Relaxed crystal structures

Mn2Co3NiSi3 (P63/mcm), relaxed in r2SCAN:
{"group": "P6_3/mcm", "cell": {"a": 6.777, "c": 5.035}, "sites": [["Ni", "2b", 0, 0, 0], ["Mn", "4d", "1/3", "2/3", 0], ["Co", "6g", 0.3452, 0, 0.25], ["Si", "6g", 0.6833, 0, 0.25]]}

MnCo3NiAl4 (Cmmm), relaxed in r2SCAN:
{"group": "Cmmm", "cell": {"a": 36.342, "b": 4.003, "c": 2.908}, "sites": [["Mn", "2a", 0, 0, 0], ["Mn", "2c", 0.5, 0, 0.5], ["Al", "4g", 0.4404, 0, 0], ["Al", "4g", 0.1137, 0, 0], ["Al", "4g", 0.3318, 0, 0], ["Al", "4g", 0.2227, 0, 0], ["Ni", "4h", 0.058, 0, 0.5], ["Co", "4h", 0.3862, 0, 0.5], ["Co", "4h", 0.1684, 0, 0.5], ["Co", "4h", 0.2772, 0, 0.5]]}

Co3NiSb4 (P-3m1), relaxed in r2SCAN:
{"group": "P-3m1", "cell": {"a": 3.886, "c": 10.273}, "sites": [["Ni", "1a", 0, 0, 0], ["Co", "2c", 0, 0, 0.2496], ["Co", "1b", 0, 0, 0.5], ["Sb", "2d", "1/3", "2/3", 0.1285], ["Sb", "2d", "1/3", "2/3", 0.6248]]}

Co2NiGa3 (P-3m1), relaxed in r2SCAN:
{"group": "P-3m1", "cell": {"a": 4.06, "c": 4.969}, "sites": [["Ni", "1a", 0, 0, 0], ["Ga", "1b", 0, 0, 0.5], ["Co", "2d", "1/3", "2/3", 0.331], ["Ga", "2d", "1/3", "2/3", 0.83]]}

Co2NiZnGa2 (P-3m1), relaxed in r2SCAN:
{"group": "P-3m1", "cell": {"a": 4.055, "c": 4.96}, "sites": [["Ni", "1a", 0, 0, 0], ["Zn", "1b", 0, 0, 0.5], ["Co", "2d", "1/3", "2/3", 0.3219], ["Ga", "2d", "1/3", "2/3", 0.8207]]}

Mn4Co3Ni (P4/mmm), relaxed in r2SCAN:
{"group": "P4/mmm", "cell": {"a": 2.947, "c": 11.189}, "sites": [["Mn", "2g", 0, 0, 0.2587], ["Mn", "2h", 0.5, 0.5, 0.1235], ["Co", "1a", 0, 0, 0], ["Co", "2h", 0.5, 0.5, 0.3843], ["Ni", "1b", 0, 0, 0.5]]}

Mn4Co4Ni (P-3m1), relaxed in r2SCAN:
{"group": "P-3m1", "cell": {"a": 4.142, "c": 7.465}, "sites": [["Ni", "1a", 0, 0, 0], ["Co", "2d", "1/3", "2/3", 0.1224], ["Mn", "2d", "1/3", "2/3", 0.7957], ["Mn", "2c", 0, 0, 0.3303], ["Co", "2d", "1/3", "2/3", 0.4449]]}

Co4NiGa5 (P4/m), relaxed in r2SCAN:
{"group": "P4/m", "cell": {"a": 6.472, "c": 2.813}, "sites": [["Ni", "1a", 0, 0, 0], ["Co", "4j", 0.2002, 0.3936, 0], ["Ga", "1d", 0.5, 0.5, 0.5], ["Ga", "4k", 0.3052, 0.1001, 0.5]]}
